Relaxed surfaces of HfTa2As (Cmcm)

Miller indices refer to the conventional cell with roughly a = 3.5 Å, b = 19.2 Å, c = 4.3 Å. A slab's termination, or an adsorbate's site, needn't be the most stable one. Unless it was free, the lattice is the bulk crystal's, which may come from another functional.

A (010) slab (4 As, 4 Hf and 8 Ta atoms), relaxed in r2SCAN:
16
Lattice="3.5313 0 0 0 4.2678 0 0 0 32.0709" pbc="T T F"
Hf 0 1.067 7.698
As 1.766 3.201 8.025
Ta 1.766 1.067 9.984
Ta 0 3.201 10.137
Ta 0 1.067 12.332
Ta 1.766 3.201 12.469
As 1.766 1.067 14.379
Hf 0 3.201 14.958
Hf 1.766 1.067 17.112
As 0 3.201 17.692
Ta 0 1.067 19.602
Ta 1.766 3.201 19.739
Ta 1.766 1.067 21.934
Ta 0 3.201 22.087
As 0 1.067 24.045
Hf 1.766 3.201 24.372
